Relaxed structures from a DFT study of C at the coincidence interface of Mo(110) with Al-terminated α-Al2O3(0001)

They can include metastable forms and reference structures, such as a clean host or a free molecule. Learned potentials proposed many of the starting structures, and made any amorphous part.

A periodic cell (Al32CMo69O48), relaxed in r2SCAN with the first 27 atoms held:
150
Lattice="6.3667 5.1451 0 -5.4572 7.7176 0 0.1768 0.0924 24.0714" pbc="T T T"
O 5.239 6.445 20.442
O 1.099 3.025 20.467
O 3.167 4.872 20.519
O 0.704 5.77 20.513
O -1.648 6.896 20.548
O 0.429 8.667 20.546
O -2.083 9.647 20.523
O 0.149 11.355 20.457
O -1.373 4.248 20.568
O 2.981 7.551 20.59
O -4.165 8.044 20.561
O 2.474 10.257 20.609
Al -0.515 2.808 21.089
Al 4.003 3.462 21.083
Al -3.272 6.664 21.111
Al 1.34 7.282 21.09
Mo -1.256 5.036 23.339
Mo 3.264 7.663 23.337
Mo 2.335 2.534 23.378
Mo 1.412 5.126 23.393
Mo -4.881 7.73 23.399
Mo 2.358 10.253 23.37
Mo 4.191 5.142 23.454
Mo -2.11 7.685 23.47
Mo -0.348 10.283 23.501
Mo 0.545 7.733 23.584
Mo -0.367 2.527 23.663
Mo 1.315 1.175 1.518
Mo -2.37 3.777 1.497
Mo 0.393 3.789 1.538
Mo 3.091 3.761 1.484
Mo -3.247 6.332 1.478
Mo -0.535 6.324 1.529
Mo 2.204 6.345 1.502
Mo -1.453 8.933 1.542
Mo 1.318 8.911 1.535
Mo 0.398 11.481 1.492
Mo 4.898 6.313 1.57
Mo -1.447 5.069 3.744
Mo 1.294 5.068 3.747
Mo 4.024 5.067 3.749
Mo -0.525 10.221 3.747
Mo 2.204 10.222 3.747
Mo -0.525 2.499 3.754
Mo 2.202 2.498 3.758
Mo -5.067 7.641 3.754
Mo -2.343 7.64 3.758
Mo 0.384 7.645 3.755
Mo 3.107 7.652 3.763
Mo 1.293 1.229 5.977
Mo -2.34 3.809 5.978
Mo 0.385 3.812 5.972
Mo 3.134 3.807 5.984
Mo -3.253 6.387 5.977
Mo -0.519 6.393 5.977
Mo 2.219 6.381 5.965
Mo 4.937 6.372 5.983
Mo -1.442 8.963 5.983
Mo 1.289 8.958 5.996
Mo 0.398 11.517 5.987
Mo -0.521 2.514 8.191
Mo 2.212 2.546 8.209
Mo -1.457 5.132 8.169
Mo 1.322 5.14 8.163
Mo 4.047 5.096 8.19
Mo -5.068 7.681 8.226
Mo -2.335 7.699 8.215
Mo 0.395 7.703 8.163
Mo 3.122 7.668 8.225
Mo -0.515 10.265 8.238
Mo 2.215 10.255 8.225
Mo 0.329 3.969 10.224
Mo 2.233 6.387 10.321
Mo 1.341 1.332 10.438
Mo -2.347 3.803 10.431
Mo -3.218 6.456 10.434
Mo -0.52 6.493 10.404
Mo -1.383 9.008 10.354
Mo 3.095 3.83 10.489
Mo 4.982 6.351 10.499
Mo 1.336 8.995 10.499
Mo 0.454 11.547 10.457
C 1.6 3.053 11.669
Mo -0.33 2.675 12.364
Mo -1.375 5.115 12.398
Mo 2.399 10.372 12.459
Al 3.006 7.654 12.865
Al 1.787 4.483 13.275
Al 6.096 5.166 13.279
Al -1.082 8.429 13.407
O 2.303 6.166 13.819
O 0.035 4.313 13.874
O 4.446 7.607 13.909
O 1.919 8.75 13.883
O 0.4 1.577 14
O -0.259 6.964 13.985
O 1.605 11.544 13.985
O 4.576 4.962 14.085
O -2.331 5.51 14.087
O -2.687 8.249 14.059
O -0.401 9.9 14.08
O 2.52 3.206 14.157
Al 4.077 3.453 14.949
Al 1.263 7.311 14.925
Al -3.254 6.795 14.983
Al -0.555 2.827 15.067
Al 1.967 1.774 15.2
Al -0.862 5.644 15.316
Al 3.785 6.161 15.27
Al 1.006 10.064 15.282
O -1.365 4.052 16.149
O 0.759 5.908 16.113
O 2.74 7.492 16.131
O 0.889 3.019 16.196
O 3.206 4.675 16.19
O 5.283 6.605 16.213
O -4.101 7.91 16.16
O 0.486 8.483 16.17
O -1.971 9.807 16.23
O 2.555 10.447 16.176
O 0.026 11.36 16.216
O -1.831 6.89 16.251
Al 1.615 4.546 17.038
Al 3.412 9.056 17.035
Al 6.154 5.197 17.054
Al -1.129 8.43 17.085
Al -0.44 2.813 17.614
Al 4.089 3.448 17.551
Al -3.193 6.676 17.588
Al 1.36 7.323 17.553
O 0.214 4.38 18.345
O 4.764 5.002 18.338
O 0.409 1.404 18.355
O 2.477 3.362 18.367
O -2.346 5.285 18.402
O 2.218 5.947 18.362
O -0.25 7.199 18.383
O 4.294 7.878 18.377
O -2.522 8.213 18.392
O 2.042 8.854 18.374
O -0.516 9.759 18.376
O 1.575 11.696 18.395
Al 1.913 1.761 19.386
Al -0.793 5.64 19.401
Al 3.763 6.276 19.371
Al 1.003 10.108 19.402
Al 1.651 4.523 19.62
Al 6.167 5.147 19.631
Al -1.102 8.384 19.669
Al 3.473 9.047 19.666

A slab (Al32Mo69O48), relaxed in r2SCAN with the first 27 atoms held:
149
Lattice="6.3667 5.1451 0 -5.4572 7.7176 0 0 0 35.6" pbc="T T F"
O 1.099 3.026 13.116
O 5.24 6.446 13.091
O 0.15 11.355 13.106
O -1.373 4.248 13.217
O 3.167 4.872 13.168
O 0.704 5.77 13.162
O -1.648 6.896 13.197
O 2.981 7.551 13.239
O -4.165 8.044 13.21
O 0.429 8.667 13.195
O -2.083 9.647 13.171
O 2.474 10.257 13.258
Al -0.515 2.808 13.738
Al 4.003 3.462 13.732
Al 1.34 7.282 13.739
Al -3.272 6.664 13.76
Mo 2.335 2.534 16.026
Mo -1.256 5.036 15.988
Mo 1.413 5.127 16.042
Mo -4.881 7.73 16.048
Mo 3.264 7.663 15.986
Mo 2.358 10.253 16.019
Mo 4.191 5.142 16.103
Mo -2.11 7.685 16.119
Mo -0.348 10.283 16.15
Mo 0.545 7.733 16.233
Mo -0.367 2.527 16.312
Al 1.684 4.624 6.51
Al 6.234 5.264 6.5
Al -1.048 8.481 6.503
Al 3.499 9.127 6.514
O 2.569 3.195 6.647
O 0.497 1.675 6.664
O 0.028 4.401 6.686
O 4.578 5.043 6.675
O -2.232 5.535 6.676
O 2.314 6.181 6.669
O -0.164 7.057 6.665
O 4.385 7.702 6.652
O -2.702 8.254 6.683
O 1.844 8.9 6.694
O -0.41 10.033 6.67
O 1.659 11.553 6.659
Al 4.071 3.538 7.548
Al -0.478 2.895 7.553
Al -3.207 6.753 7.562
Al 1.34 7.396 7.565
Al 1.954 1.799 7.814
Al -0.776 5.657 7.825
Al 3.773 6.303 7.813
Al 1.044 10.157 7.826
O 0.932 3.061 8.835
O -1.36 4.055 8.81
O 3.187 4.698 8.789
O 0.764 5.972 8.831
O 5.309 6.617 8.82
O -4.088 7.907 8.801
O 0.462 8.551 8.822
O -1.966 9.823 8.826
O 2.582 10.464 8.842
O 0.022 11.415 8.839
O -1.8 6.913 8.855
O 2.75 7.563 8.852
Al 1.613 4.588 9.694
Al 6.154 5.235 9.693
Al -1.126 8.442 9.714
Al 3.43 9.085 9.72
Al -0.458 2.836 10.156
Al 4.092 3.468 10.153
Al -3.196 6.686 10.169
Al 1.35 7.338 10.168
O 0.399 1.43 10.992
O 2.493 3.373 11.015
O 0.218 4.382 11.002
O 4.761 5.015 10.982
O 2.218 5.961 11.027
O -0.249 7.217 11.05
O 4.309 7.89 11.043
O -2.524 8.224 11.027
O -0.529 9.782 11.023
O 1.58 11.708 11.043
O -2.349 5.307 11.06
O 2.038 8.868 11.052
Al 1.914 1.78 11.99
Al -0.788 5.644 12.014
Al 3.77 6.29 11.988
Al 1.005 10.122 12.015
Al 1.652 4.528 12.254
Al 6.171 5.154 12.259
Al -1.102 8.386 12.297
Al 3.474 9.051 12.307
Mo 1.481 1.242 18.245
Mo -2.203 3.843 18.227
Mo 3.259 3.831 18.205
Mo -3.079 6.4 18.199
Mo 2.37 6.41 18.223
Mo 0.565 11.549 18.218
Mo 0.562 3.857 18.262
Mo -0.37 6.39 18.251
Mo 5.07 6.382 18.287
Mo -1.288 8.998 18.264
Mo 1.487 8.979 18.256
Mo -0.365 2.542 20.483
Mo 2.364 2.545 20.482
Mo -1.282 5.115 20.468
Mo 1.454 5.111 20.477
Mo 4.181 5.118 20.474
Mo -4.902 7.688 20.476
Mo -2.181 7.688 20.485
Mo 0.548 7.69 20.484
Mo 3.271 7.697 20.485
Mo -0.364 10.272 20.47
Mo 2.368 10.27 20.475
Mo 1.446 1.26 22.708
Mo -2.188 3.827 22.703
Mo 0.543 3.836 22.706
Mo 3.28 3.831 22.715
Mo -3.095 6.407 22.705
Mo -0.361 6.411 22.705
Mo 2.365 6.395 22.708
Mo 5.096 6.398 22.701
Mo -1.289 8.979 22.71
Mo 1.443 8.976 22.708
Mo 0.546 11.543 22.705
Mo -0.369 2.542 24.937
Mo -1.285 5.118 24.927
Mo 1.456 5.135 24.936
Mo 4.181 5.093 24.929
Mo -2.174 7.712 24.93
Mo 0.537 7.692 24.897
Mo 3.259 7.661 24.928
Mo -0.363 10.257 24.948
Mo 2.361 10.265 24.928
Mo 2.358 2.554 24.955
Mo -4.919 7.692 24.95
Mo 3.324 3.825 27.088
Mo -0.401 6.376 27.111
Mo 2.355 6.381 27.055
Mo 5.108 6.442 27.148
Mo -1.303 8.975 27.072
Mo 1.47 8.981 27.125
Mo 0.535 11.566 27.141
Mo 1.455 1.276 27.176
Mo -2.213 3.807 27.165
Mo 0.575 3.812 27.183
Mo -3.139 6.44 27.182
Mo -0.395 2.647 29.045
Mo 2.434 10.259 29.023
Mo -1.343 5.04 29.07

A slab (Al32Mo69O48), relaxed in r2SCAN with the first 27 atoms held:
149
Lattice="6.3667 5.1451 0 -5.4572 7.7176 0 0 0 35.6" pbc="T T F"
O 1.099 3.026 13.116
O 5.24 6.446 13.091
O 0.15 11.355 13.106
O -1.373 4.248 13.217
O 3.167 4.872 13.168
O 0.704 5.77 13.162
O -1.648 6.896 13.197
O 2.981 7.551 13.239
O -4.165 8.044 13.21
O 0.429 8.667 13.195
O -2.083 9.647 13.171
O 2.474 10.257 13.258
Al -0.515 2.808 13.738
Al 4.003 3.462 13.732
Al 1.34 7.282 13.739
Al -3.272 6.664 13.76
Mo 2.335 2.534 16.026
Mo -1.256 5.036 15.988
Mo 1.413 5.127 16.042
Mo -4.881 7.73 16.048
Mo 3.264 7.663 15.986
Mo 2.358 10.253 16.019
Mo 4.191 5.142 16.103
Mo -2.11 7.685 16.119
Mo -0.348 10.283 16.15
Mo 0.545 7.733 16.233
Mo -0.367 2.527 16.312
Al 1.685 4.624 6.51
Al 6.235 5.263 6.5
Al -1.048 8.481 6.504
Al 3.499 9.127 6.514
O 2.569 3.195 6.646
O 0.497 1.675 6.664
O 0.028 4.401 6.686
O 4.578 5.043 6.675
O -2.232 5.535 6.676
O 2.314 6.181 6.669
O -0.164 7.057 6.665
O 4.385 7.702 6.652
O -2.702 8.254 6.683
O 1.844 8.899 6.694
O -0.41 10.033 6.669
O 1.659 11.553 6.659
Al 4.071 3.538 7.548
Al -0.478 2.894 7.553
Al -3.207 6.753 7.563
Al 1.34 7.395 7.566
Al 1.954 1.799 7.814
Al -0.776 5.657 7.825
Al 3.773 6.303 7.813
Al 1.044 10.157 7.826
O 0.932 3.061 8.834
O -1.36 4.055 8.811
O 3.187 4.698 8.788
O 0.764 5.972 8.831
O 5.309 6.618 8.82
O -4.088 7.907 8.801
O 0.462 8.551 8.822
O -1.965 9.823 8.826
O 2.582 10.464 8.842
O 0.022 11.415 8.839
O -1.8 6.913 8.855
O 2.75 7.563 8.852
Al 1.613 4.588 9.694
Al 6.155 5.235 9.693
Al -1.126 8.442 9.715
Al 3.43 9.085 9.72
Al -0.458 2.836 10.157
Al 4.092 3.468 10.153
Al -3.196 6.686 10.169
Al 1.35 7.338 10.168
O 0.399 1.43 10.992
O 2.493 3.373 11.015
O 0.218 4.382 11.002
O 4.761 5.015 10.982
O 2.218 5.961 11.027
O -0.249 7.217 11.05
O 4.309 7.89 11.043
O -2.524 8.224 11.027
O -0.529 9.782 11.023
O 1.581 11.709 11.043
O -2.35 5.307 11.06
O 2.038 8.868 11.052
Al 1.914 1.78 11.99
Al -0.788 5.644 12.014
Al 3.77 6.29 11.988
Al 1.005 10.122 12.015
Al 1.652 4.528 12.254
Al 6.17 5.154 12.259
Al -1.102 8.386 12.298
Al 3.473 9.051 12.308
Mo 1.486 1.242 18.242
Mo -2.203 3.845 18.227
Mo 3.261 3.832 18.205
Mo -3.074 6.402 18.2
Mo 2.373 6.41 18.224
Mo 0.57 11.548 18.219
Mo 0.564 3.855 18.264
Mo -0.365 6.392 18.251
Mo 5.073 6.382 18.286
Mo -1.283 9.001 18.265
Mo 1.491 8.979 18.257
Mo -0.355 2.547 20.475
Mo 2.369 2.544 20.485
Mo -1.274 5.117 20.468
Mo 1.463 5.118 20.479
Mo 4.191 5.116 20.475
Mo -4.898 7.689 20.481
Mo -2.175 7.685 20.485
Mo 0.556 7.693 20.481
Mo 3.282 7.697 20.484
Mo -0.361 10.269 20.464
Mo 2.37 10.267 20.481
Mo 1.45 1.258 22.698
Mo -2.168 3.831 22.708
Mo 0.547 3.836 22.706
Mo 3.295 3.835 22.708
Mo -3.076 6.406 22.697
Mo -0.352 6.408 22.711
Mo 2.367 6.401 22.703
Mo 5.088 6.402 22.709
Mo -1.274 8.98 22.716
Mo 1.459 8.979 22.711
Mo 0.562 11.544 22.71
Mo -0.36 2.552 24.937
Mo 2.356 2.554 24.931
Mo -1.262 5.124 24.939
Mo 1.492 5.142 24.924
Mo 4.194 5.114 24.9
Mo -4.922 7.672 24.915
Mo -2.178 7.716 24.92
Mo 0.536 7.669 24.923
Mo 2.383 10.25 24.927
Mo 3.277 7.682 24.96
Mo -0.36 10.266 24.962
Mo 3.248 3.813 27.133
Mo 0.54 3.883 27.14
Mo -3.078 6.391 27.111
Mo -0.37 6.417 27.071
Mo 2.398 6.422 27.074
Mo 5.151 6.386 27.138
Mo -1.283 8.967 27.125
Mo 1.438 8.98 27.125
Mo 0.57 11.538 27.138
Mo 1.469 1.239 27.175
Mo -2.203 3.834 27.304
Mo 2.535 10.131 28.929
Mo 2.214 2.504 29.044
Mo -0.26 2.664 29.034

A slab (Al32Mo69O48), relaxed in r2SCAN with the first 27 atoms held:
149
Lattice="6.3667 5.1451 0 -5.4572 7.7176 0 0 0 35.6" pbc="T T F"
O 1.099 3.026 13.116
O 5.24 6.446 13.091
O 0.15 11.355 13.106
O -1.373 4.248 13.217
O 3.167 4.872 13.168
O 0.704 5.77 13.162
O -1.648 6.896 13.197
O 2.981 7.551 13.239
O -4.165 8.044 13.21
O 0.429 8.667 13.195
O -2.083 9.647 13.171
O 2.474 10.257 13.258
Al -0.515 2.808 13.738
Al 4.003 3.462 13.732
Al 1.34 7.282 13.739
Al -3.272 6.664 13.76
Mo 2.335 2.534 16.026
Mo -1.256 5.036 15.988
Mo 1.413 5.127 16.042
Mo -4.881 7.73 16.048
Mo 3.264 7.663 15.986
Mo 2.358 10.253 16.019
Mo 4.191 5.142 16.103
Mo -2.11 7.685 16.119
Mo -0.348 10.283 16.15
Mo 0.545 7.733 16.233
Mo -0.367 2.527 16.312
Al 1.684 4.624 6.51
Al 6.235 5.263 6.5
Al -1.048 8.481 6.503
Al 3.498 9.127 6.514
O 2.569 3.195 6.646
O 0.497 1.675 6.664
O 0.028 4.401 6.686
O 4.578 5.043 6.676
O -2.232 5.535 6.676
O 2.314 6.181 6.669
O -0.164 7.057 6.665
O 4.385 7.702 6.653
O -2.702 8.254 6.683
O 1.844 8.899 6.694
O -0.41 10.033 6.669
O 1.659 11.553 6.659
Al 4.071 3.538 7.548
Al -0.478 2.894 7.553
Al -3.207 6.753 7.563
Al 1.34 7.395 7.566
Al 1.954 1.799 7.814
Al -0.776 5.657 7.825
Al 3.773 6.303 7.813
Al 1.044 10.157 7.826
O 0.932 3.061 8.835
O -1.36 4.055 8.811
O 3.187 4.698 8.789
O 0.764 5.972 8.832
O 5.309 6.617 8.82
O -4.088 7.907 8.801
O 0.462 8.551 8.822
O -1.966 9.823 8.826
O 2.582 10.464 8.843
O 0.022 11.415 8.839
O -1.801 6.913 8.856
O 2.75 7.563 8.853
Al 1.613 4.588 9.694
Al 6.155 5.235 9.693
Al -1.127 8.442 9.715
Al 3.429 9.085 9.721
Al -0.458 2.836 10.157
Al 4.092 3.468 10.153
Al -3.196 6.686 10.169
Al 1.35 7.338 10.168
O 0.399 1.43 10.992
O 2.493 3.373 11.015
O 0.218 4.382 11.002
O 4.761 5.015 10.982
O 2.218 5.961 11.028
O -0.249 7.217 11.05
O 4.309 7.89 11.043
O -2.524 8.224 11.027
O -0.529 9.782 11.024
O 1.581 11.708 11.044
O -2.35 5.307 11.06
O 2.038 8.868 11.052
Al 1.914 1.78 11.99
Al -0.788 5.644 12.014
Al 3.771 6.291 11.988
Al 1.005 10.122 12.015
Al 1.652 4.528 12.254
Al 6.171 5.154 12.259
Al -1.102 8.386 12.298
Al 3.473 9.05 12.308
Mo 1.487 1.245 18.242
Mo -2.201 3.844 18.222
Mo 3.262 3.832 18.206
Mo -3.074 6.402 18.201
Mo 2.372 6.411 18.224
Mo 0.57 11.553 18.216
Mo 0.563 3.858 18.266
Mo -0.366 6.393 18.252
Mo 5.073 6.384 18.287
Mo -1.282 9.001 18.266
Mo 1.49 8.981 18.256
Mo 2.368 2.545 20.483
Mo -0.357 2.551 20.478
Mo -1.273 5.123 20.474
Mo 1.464 5.116 20.474
Mo 4.188 5.116 20.478
Mo -4.897 7.69 20.48
Mo -2.177 7.69 20.481
Mo 0.555 7.688 20.482
Mo 3.28 7.701 20.487
Mo -0.362 10.266 20.471
Mo 2.372 10.272 20.474
Mo 1.46 1.256 22.704
Mo -2.179 3.83 22.705
Mo 0.553 3.838 22.704
Mo 3.29 3.838 22.706
Mo -3.082 6.402 22.709
Mo -0.36 6.412 22.7
Mo 2.365 6.411 22.709
Mo 5.097 6.399 22.707
Mo -1.271 8.983 22.707
Mo 1.454 8.983 22.72
Mo 0.564 11.547 22.709
Mo -0.352 2.547 24.93
Mo 2.368 2.546 24.933
Mo -1.267 5.123 24.936
Mo 1.472 5.148 24.928
Mo 4.194 5.115 24.898
Mo -4.918 7.67 24.931
Mo 0.549 7.717 24.93
Mo 3.276 7.674 24.938
Mo -0.364 10.273 24.948
Mo -2.173 7.691 24.952
Mo 2.373 10.258 24.953
Mo 3.26 3.826 27.125
Mo -0.377 6.37 27.149
Mo 2.373 6.431 27.055
Mo 5.132 6.434 27.113
Mo -1.263 8.959 27.145
Mo 1.405 8.981 27.091
Mo 0.577 11.549 27.071
Mo 1.503 1.225 27.187
Mo -2.213 3.851 27.182
Mo 0.575 3.858 27.166
Mo -3.091 6.388 27.176
Mo 2.29 2.557 29.027
Mo -1.245 5.017 29.045
Mo -0.296 2.624 29.072

A slab (Al32CMo70O48), relaxed in r2SCAN with the first 27 atoms held:
151
Lattice="6.3667 5.1451 0 -5.4572 7.7176 0 0 0 35.6" pbc="T T F"
O 1.099 3.025 13.116
O 5.239 6.445 13.091
O 0.149 11.355 13.106
O -1.373 4.248 13.217
O 3.167 4.872 13.168
O 0.704 5.77 13.162
O -1.648 6.896 13.197
O 2.981 7.551 13.239
O -4.165 8.044 13.21
O 0.429 8.667 13.195
O -2.083 9.647 13.171
O 2.474 10.257 13.258
Al -0.515 2.808 13.738
Al 4.003 3.462 13.732
Al 1.34 7.282 13.739
Al -3.272 6.664 13.76
Mo 2.335 2.534 16.026
Mo -1.256 5.036 15.988
Mo 1.412 5.126 16.042
Mo -4.881 7.73 16.048
Mo 3.264 7.663 15.986
Mo 2.358 10.253 16.019
Mo 4.191 5.142 16.103
Mo -2.11 7.685 16.119
Mo 0.545 7.733 16.233
Mo -0.348 10.283 16.15
Mo -0.367 2.527 16.312
Al 1.685 4.624 6.51
Al 6.235 5.263 6.5
Al -1.048 8.481 6.503
Al 3.499 9.127 6.514
O 2.569 3.195 6.647
O 0.497 1.675 6.664
O 0.028 4.401 6.686
O 4.578 5.042 6.676
O -2.232 5.535 6.676
O 2.314 6.181 6.669
O -0.164 7.057 6.665
O 4.385 7.702 6.653
O -2.702 8.254 6.683
O 1.844 8.899 6.694
O -0.41 10.032 6.669
O 1.659 11.553 6.659
Al 4.071 3.538 7.548
Al -0.478 2.894 7.553
Al -3.207 6.753 7.563
Al 1.34 7.395 7.566
Al 1.954 1.799 7.814
Al -0.776 5.657 7.825
Al 3.773 6.303 7.813
Al 1.044 10.157 7.826
O 0.932 3.06 8.835
O -1.36 4.055 8.811
O 3.187 4.698 8.789
O 0.764 5.971 8.831
O 5.309 6.617 8.82
O -4.088 7.906 8.801
O 0.462 8.551 8.822
O -1.965 9.823 8.826
O 2.582 10.464 8.843
O 0.022 11.415 8.839
O -1.8 6.913 8.856
O 2.75 7.563 8.853
Al 1.613 4.587 9.694
Al 6.154 5.235 9.693
Al -1.126 8.442 9.715
Al 3.43 9.085 9.72
Al -0.458 2.836 10.157
Al 4.092 3.468 10.153
Al -3.196 6.685 10.169
Al 1.35 7.338 10.168
O 0.399 1.43 10.992
O 2.493 3.373 11.015
O 0.218 4.381 11.002
O 4.761 5.015 10.982
O 2.218 5.961 11.027
O -0.249 7.217 11.05
O 4.309 7.889 11.043
O -2.524 8.224 11.027
O -0.529 9.782 11.023
O 1.581 11.708 11.044
O -2.349 5.306 11.06
O 2.038 8.868 11.052
Al 1.915 1.779 11.99
Al -0.788 5.644 12.014
Al 3.77 6.29 11.987
Al 1.005 10.122 12.015
Al 1.652 4.527 12.254
Al 6.171 5.154 12.259
Al -1.102 8.386 12.297
Al 3.473 9.05 12.308
Mo 1.486 1.244 18.24
Mo -2.203 3.847 18.221
Mo 3.262 3.834 18.206
Mo -3.075 6.402 18.201
Mo 2.373 6.412 18.224
Mo 0.569 11.552 18.218
Mo 0.564 3.857 18.264
Mo -0.366 6.393 18.25
Mo 5.074 6.387 18.288
Mo -1.284 9.002 18.266
Mo 1.49 8.98 18.257
Mo -0.358 2.547 20.476
Mo 2.368 2.548 20.486
Mo -1.273 5.12 20.473
Mo 1.463 5.12 20.473
Mo 4.188 5.115 20.475
Mo -4.9 7.69 20.48
Mo -2.177 7.69 20.481
Mo 0.554 7.694 20.483
Mo 3.279 7.7 20.489
Mo -0.362 10.269 20.467
Mo 2.369 10.271 20.477
Mo 1.457 1.26 22.704
Mo -2.175 3.83 22.703
Mo 0.557 3.843 22.706
Mo 3.292 3.84 22.699
Mo -3.086 6.405 22.702
Mo -0.363 6.412 22.697
Mo 2.373 6.409 22.701
Mo 5.099 6.406 22.713
Mo -1.275 8.984 22.711
Mo 1.451 8.983 22.714
Mo 0.56 11.55 22.716
Mo -0.346 2.542 24.928
Mo 2.373 2.548 24.931
Mo -1.266 5.126 24.915
Mo 1.475 5.134 24.902
Mo 4.179 5.129 24.93
Mo -4.913 7.675 24.943
Mo -2.178 7.697 24.94
Mo 0.557 7.684 24.908
Mo 3.269 7.676 24.948
Mo -0.379 10.289 24.941
Mo 2.379 10.262 24.951
Mo 3.28 3.847 27.137
Mo 0.629 3.886 27.139
Mo -0.38 6.394 27.101
Mo 5.205 6.416 27.131
Mo -1.292 8.952 27.121
Mo 1.323 9.03 27.072
Mo 0.552 11.576 27.147
Mo 1.514 1.244 27.192
Mo -2.106 3.797 27.18
Mo -3.131 6.353 27.211
Mo 2.404 6.521 27.218
C 2.693 8.108 28.459
Mo -0.214 2.646 29.101
Mo 2.277 2.587 29.059
Mo -1.139 5.109 29.076
Mo 2.62 9.953 29.146

A slab (Al32CMo70O48), relaxed in r2SCAN with the first 27 atoms held:
151
Lattice="6.3667 5.1451 0 -5.4572 7.7176 0 0 0 35.6" pbc="T T F"
O 1.099 3.025 13.116
O 5.239 6.445 13.091
O 0.149 11.355 13.106
O -1.373 4.248 13.217
O 3.167 4.872 13.168
O 0.704 5.77 13.162
O -1.648 6.896 13.197
O 2.981 7.551 13.239
O -4.165 8.044 13.21
O 0.429 8.667 13.195
O -2.083 9.647 13.171
O 2.474 10.257 13.258
Al -0.515 2.808 13.738
Al 4.003 3.462 13.732
Al 1.34 7.282 13.739
Al -3.272 6.664 13.76
Mo 2.335 2.534 16.026
Mo -1.256 5.036 15.988
Mo 1.412 5.126 16.042
Mo -4.881 7.73 16.048
Mo 3.264 7.663 15.986
Mo 2.358 10.253 16.019
Mo 4.191 5.142 16.103
Mo -2.11 7.685 16.119
Mo 0.545 7.733 16.233
Mo -0.348 10.283 16.15
Mo -0.367 2.527 16.312
Al 1.685 4.624 6.51
Al 6.235 5.263 6.5
Al -1.048 8.481 6.503
Al 3.499 9.127 6.514
O 2.569 3.195 6.646
O 0.497 1.675 6.664
O 0.028 4.401 6.686
O 4.578 5.042 6.675
O -2.232 5.535 6.676
O 2.314 6.181 6.669
O -0.164 7.057 6.665
O 4.385 7.702 6.652
O -2.702 8.254 6.683
O 1.844 8.899 6.694
O -0.41 10.033 6.669
O 1.659 11.553 6.659
Al 4.071 3.538 7.548
Al -0.478 2.894 7.553
Al -3.207 6.753 7.563
Al 1.34 7.395 7.566
Al 1.954 1.799 7.814
Al -0.776 5.657 7.825
Al 3.773 6.303 7.813
Al 1.044 10.157 7.826
O 0.932 3.06 8.835
O -1.36 4.055 8.811
O 3.187 4.698 8.788
O 0.764 5.971 8.831
O 5.309 6.617 8.82
O -4.088 7.906 8.801
O 0.462 8.551 8.822
O -1.965 9.823 8.826
O 2.582 10.464 8.842
O 0.022 11.415 8.839
O -1.8 6.913 8.855
O 2.75 7.563 8.853
Al 1.613 4.588 9.694
Al 6.155 5.235 9.693
Al -1.126 8.442 9.715
Al 3.43 9.085 9.72
Al -0.458 2.836 10.157
Al 4.092 3.468 10.153
Al -3.196 6.685 10.169
Al 1.35 7.338 10.168
O 0.399 1.43 10.992
O 2.493 3.373 11.015
O 0.218 4.382 11.002
O 4.761 5.015 10.982
O 2.218 5.961 11.027
O -0.249 7.217 11.05
O 4.309 7.889 11.043
O -2.524 8.224 11.027
O -0.529 9.782 11.023
O 1.581 11.708 11.044
O -2.349 5.306 11.06
O 2.038 8.868 11.052
Al 1.915 1.78 11.989
Al -0.788 5.644 12.014
Al 3.77 6.29 11.987
Al 1.005 10.122 12.015
Al 1.652 4.528 12.254
Al 6.171 5.154 12.259
Al -1.102 8.386 12.297
Al 3.473 9.05 12.308
Mo 1.484 1.244 18.242
Mo -2.203 3.845 18.224
Mo 3.259 3.832 18.206
Mo -3.076 6.403 18.2
Mo 2.371 6.411 18.225
Mo 0.567 11.551 18.218
Mo 0.562 3.856 18.264
Mo -0.368 6.392 18.252
Mo 5.072 6.382 18.288
Mo -1.283 9.001 18.265
Mo 1.49 8.981 18.257
Mo 2.371 2.549 20.48
Mo -0.357 2.551 20.477
Mo -1.277 5.12 20.466
Mo 1.462 5.118 20.475
Mo 4.189 5.118 20.476
Mo -4.898 7.69 20.482
Mo -2.18 7.69 20.487
Mo 0.551 7.691 20.483
Mo 3.277 7.698 20.487
Mo -0.362 10.271 20.468
Mo 2.368 10.269 20.475
Mo 1.446 1.258 22.704
Mo -2.182 3.834 22.709
Mo 0.55 3.837 22.705
Mo 3.291 3.836 22.708
Mo -3.078 6.408 22.705
Mo -0.352 6.415 22.695
Mo 2.367 6.404 22.697
Mo 5.095 6.402 22.708
Mo -1.282 8.981 22.709
Mo 1.448 8.987 22.714
Mo 0.564 11.548 22.71
Mo -0.348 2.546 24.945
Mo 2.365 2.545 24.941
Mo -1.27 5.119 24.932
Mo 1.466 5.141 24.926
Mo 4.214 5.133 24.897
Mo -4.906 7.683 24.934
Mo -2.176 7.699 24.91
Mo 0.54 7.692 24.899
Mo 3.266 7.676 24.936
Mo -0.362 10.268 24.959
Mo 2.36 10.272 24.957
Mo 3.23 3.921 27.087
Mo -0.376 6.372 27.11
Mo 2.353 6.419 27.078
Mo 5.126 6.444 27.131
Mo -1.226 8.951 27.133
Mo 1.523 8.97 27.144
Mo 1.512 1.266 27.203
Mo -2.186 3.815 27.163
Mo 0.544 3.836 27.224
Mo -3.113 6.421 27.188
Mo 0.474 11.513 27.265
C -0.923 10.532 28.481
Mo 2.545 2.58 29.017
Mo -0.411 2.649 29.104
Mo -1.327 5.042 29.108
Mo 2.484 10.229 29.054
